Relaxed point defects in K2Ba7TeAl12O24 (R3m)

Each is one defect in a periodic cell, named by the atoms that it adds and removes. Nearby atoms may have rearranged, and its site needn't be the most stable one. Unless it was free, the lattice is the bulk crystal's, which may come from another functional.

One Ba vacancy (Al24Ba13K4O48Te2), relaxed in r2SCAN:
91
Lattice="6.8033 11.7836 0 6.8033 -11.7836 0 0 15.7115 -11.1428" pbc="T T T"
O 4.529 8.031 -11.118
O 9.159 8.043 -11.12
O 2.446 11.624 -11.122
O 11.221 11.614 -11.12
O 4.763 15.637 -11.122
O 8.916 15.63 -11.118
Ba 6.821 19.629 -10.358
O 4.438 18.231 -10.16
O 6.84 22.392 -10.16
O 9.249 18.227 -10.134
Al 3.44 7.836 -9.764
Al 5.139 16.682 -9.769
Al 8.541 16.67 -9.764
Al 3.447 19.628 -9.752
Al 5.135 22.551 -9.752
Al 8.532 22.559 -9.769
Ba 3.758 13.542 -9.667
Ba 6.884 8.366 -9.603
Ba 9.803 13.423 -9.603
O 4.598 20.912 -9.506
O 6.841 16.96 -9.448
O 9.143 20.947 -9.448
K 6.606 4.042 -9.157
O 9.204 7.694 -8.368
O 11.546 11.75 -8.368
O 4.465 7.73 -8.343
O 2.134 11.721 -8.347
O 9.144 15.836 -8.343
O 4.523 15.859 -8.347
Te 6.662 11.865 -8.194
O 6.839 6.664 -7.403
O 2.447 14.299 -7.364
O 11.255 14.313 -7.403
Ba 3.679 9.955 -7.07
Ba 6.824 15.404 -7.07
Al 5.149 0.968 -6.991
Al 3.464 3.904 -6.992
Al 5.155 6.832 -6.992
Al 8.539 6.84 -6.991
K 10.203 9.821 -6.98
Al 1.717 12.763 -6.986
Al 3.412 15.699 -6.986
O 4.518 5.247 -6.654
O 6.841 1.233 -6.638
O 9.156 5.242 -6.638
K 6.865 3.892 -6.126
O 2.434 3.77 -5.567
O 4.756 7.791 -5.567
O 2.359 11.927 -5.569
O 4.457 15.561 -5.569
O 4.563 0.222 -5.518
O 8.892 7.721 -5.518
O 4.45 10.38 -4.555
O 6.842 14.523 -4.555
O 9.212 10.393 -4.52
Ba 6.869 11.746 -4.494
Al 3.448 -0.027 -4.208
Al 1.746 2.93 -4.193
Al 5.139 8.806 -4.193
Al 8.551 8.811 -4.208
Al 3.428 11.762 -4.193
Al 5.134 14.717 -4.193
Ba 6.814 0.523 -3.985
Ba 3.919 5.593 -3.971
Ba 9.757 5.621 -3.985
O 6.837 9.099 -3.9
O 4.527 13.098 -3.906
O 9.145 13.097 -3.9
O 4.433 -0.111 -2.752
O 9.244 -0.127 -2.756
O 2.153 3.847 -2.762
O 11.536 3.842 -2.756
O 4.548 7.996 -2.762
O 9.115 8 -2.752
Te 6.845 3.904 -2.7
O 6.839 -1.125 -1.824
O 2.48 6.424 -1.843
O 11.197 6.424 -1.824
Al 5.148 -6.876 -1.416
Al 3.451 -3.951 -1.424
K 6.826 -3.941 -1.431
Al 5.147 -1.013 -1.424
Al 8.529 -1.021 -1.416
Al 1.733 4.909 -1.419
Al 3.419 7.828 -1.419
Ba 3.099 1.75 -1.275
Ba 10.544 1.768 -1.293
Ba 6.837 8.224 -1.275
O 6.843 -6.636 -1.088
O 4.493 -2.594 -1.102
O 9.168 -2.608 -1.088
